Relaxed structures: Mg(OH)2 on WSi2N4

In the stack, the two sheets are strained by up to about 3% to share a cell.

The stack (H14Mg7N36O14Si18W9), relaxed in r2SCAN+rVV10:
98
Lattice="8.4714 0 0 -4.2357 7.3365 0 0 0 27.3446" pbc="T T F"
N 1.413 0.815 6.952
N 4.236 0.815 6.952
N 7.06 0.815 6.951
N 0.001 3.261 6.951
N 2.825 3.261 6.952
N 5.648 3.261 6.952
N -1.411 5.706 6.95
N 1.413 5.706 6.951
N 4.236 5.706 6.952
Si 0.001 1.63 7.475
Si 2.824 1.63 7.475
Si 5.648 1.63 7.475
Si -1.411 4.076 7.475
Si 1.413 4.076 7.475
Si 4.236 4.076 7.475
Si -2.823 6.521 7.475
Si 0.001 6.521 7.474
Si 2.824 6.521 7.475
N 0 1.63 9.205
N 2.824 1.631 9.206
N 5.648 1.63 9.206
N -1.412 4.076 9.205
N 1.412 4.076 9.205
N 4.236 4.076 9.206
N -2.823 6.522 9.205
N 0.001 6.521 9.205
N 2.825 6.521 9.205
W 0 0 10.485
W 2.824 0 10.485
W 5.648 0 10.485
W -1.412 2.446 10.485
W 1.412 2.445 10.485
W 4.236 2.446 10.486
W -2.824 4.891 10.485
W 0 4.891 10.485
W 2.824 4.891 10.485
N 0 1.631 11.766
N 2.824 1.63 11.766
N 5.649 1.63 11.766
N -1.412 4.076 11.764
N 1.412 4.075 11.765
N 4.236 4.077 11.765
N -2.823 6.522 11.765
N 0.001 6.521 11.764
N 2.825 6.521 11.766
Si -0.001 1.631 13.497
Si 2.826 1.631 13.496
Si 5.647 1.63 13.496
Si -1.414 4.077 13.494
Si 1.411 4.075 13.495
Si 4.236 4.076 13.496
Si -2.821 6.524 13.496
Si 0.002 6.52 13.493
Si 2.825 6.52 13.497
N 1.412 0.818 14.019
N 4.236 0.814 14.017
N 7.06 0.814 14.018
N -0.003 3.262 14.018
N 2.824 3.262 14.017
N 5.647 3.26 14.017
N -1.411 5.707 14.016
N 1.413 5.705 14.017
N 4.239 5.707 14.019
H 6.971 0.539 16.365
H 1.519 1.543 16.371
H 4.55 2.623 16.379
H -0.87 3.648 16.372
H 2.132 4.725 16.375
H 5.119 5.744 16.376
H -0.307 6.825 16.378
O 6.967 0.515 17.325
O 1.518 1.575 17.332
O 4.543 2.613 17.339
O -0.906 3.661 17.332
O 2.125 4.711 17.335
O -3.322 5.76 17.336
O -0.297 6.807 17.338
Mg 0.31 0.175 18.345
Mg 6.363 2.256 18.344
Mg 0.907 3.322 18.345
Mg -1.506 5.405 18.343
Mg 1.521 6.456 18.343
Mg 3.334 1.219 18.361
Mg 3.934 4.359 18.369
O 5.152 0.866 19.365
O -0.295 1.918 19.363
O 2.724 2.965 19.372
O 5.756 4.01 19.366
O 0.309 5.063 19.362
O 3.334 6.112 19.367
O -2.111 7.155 19.364
H 5.155 0.867 20.326
H -0.294 1.917 20.324
H 2.725 2.965 20.332
H 5.762 4.012 20.327
H 0.31 5.062 20.323
H 3.333 6.115 20.328
H -2.112 7.154 20.325
